Relaxed crystal structures

MgAu2In (Fm-3m), relaxed in PBE:
{"group": "Fm-3m", "cell": {"a": 6.76}, "sites": [["Mg", "4a", 0, 0, 0], ["Au", "8c", 0.25, 0.25, 0.25], ["In", "4b", 0.5, 0.5, 0.5]]}

MgZr2Nb (Fm-3m), relaxed in PBE:
{"group": "Fm-3m", "cell": {"a": 6.94}, "sites": [["Mg", "4a", 0, 0, 0], ["Zr", "8c", 0.25, 0.25, 0.25], ["Nb", "4b", 0.5, 0.5, 0.5]]}

MgAu2Sn (Fm-3m), relaxed in PBE:
{"group": "Fm-3m", "cell": {"a": 6.848}, "sites": [["Mg", "4a", 0, 0, 0], ["Au", "8c", 0.25, 0.25, 0.25], ["Sn", "4b", 0.5, 0.5, 0.5]]}

MgAg2Sn (Fm-3m), relaxed in PBE:
{"group": "Fm-3m", "cell": {"a": 6.864}, "sites": [["Mg", "4a", 0, 0, 0], ["Ag", "8c", 0.25, 0.25, 0.25], ["Sn", "4b", 0.5, 0.5, 0.5]]}

MgAu2Al (Fm-3m), relaxed in PBE:
{"group": "Fm-3m", "cell": {"a": 6.5}, "sites": [["Mg", "4a", 0, 0, 0], ["Au", "8c", 0.25, 0.25, 0.25], ["Al", "4b", 0.5, 0.5, 0.5]]}

MgPd2Bi (Fm-3m), relaxed in PBE:
{"group": "Fm-3m", "cell": {"a": 6.712}, "sites": [["Mg", "4a", 0, 0, 0], ["Pd", "8c", 0.25, 0.25, 0.25], ["Bi", "4b", 0.5, 0.5, 0.5]]}

MgAu2Zn (Fm-3m), relaxed in PBE:
{"group": "Fm-3m", "cell": {"a": 6.48}, "sites": [["Mg", "4a", 0, 0, 0], ["Au", "8c", 0.25, 0.25, 0.25], ["Zn", "4b", 0.5, 0.5, 0.5]]}
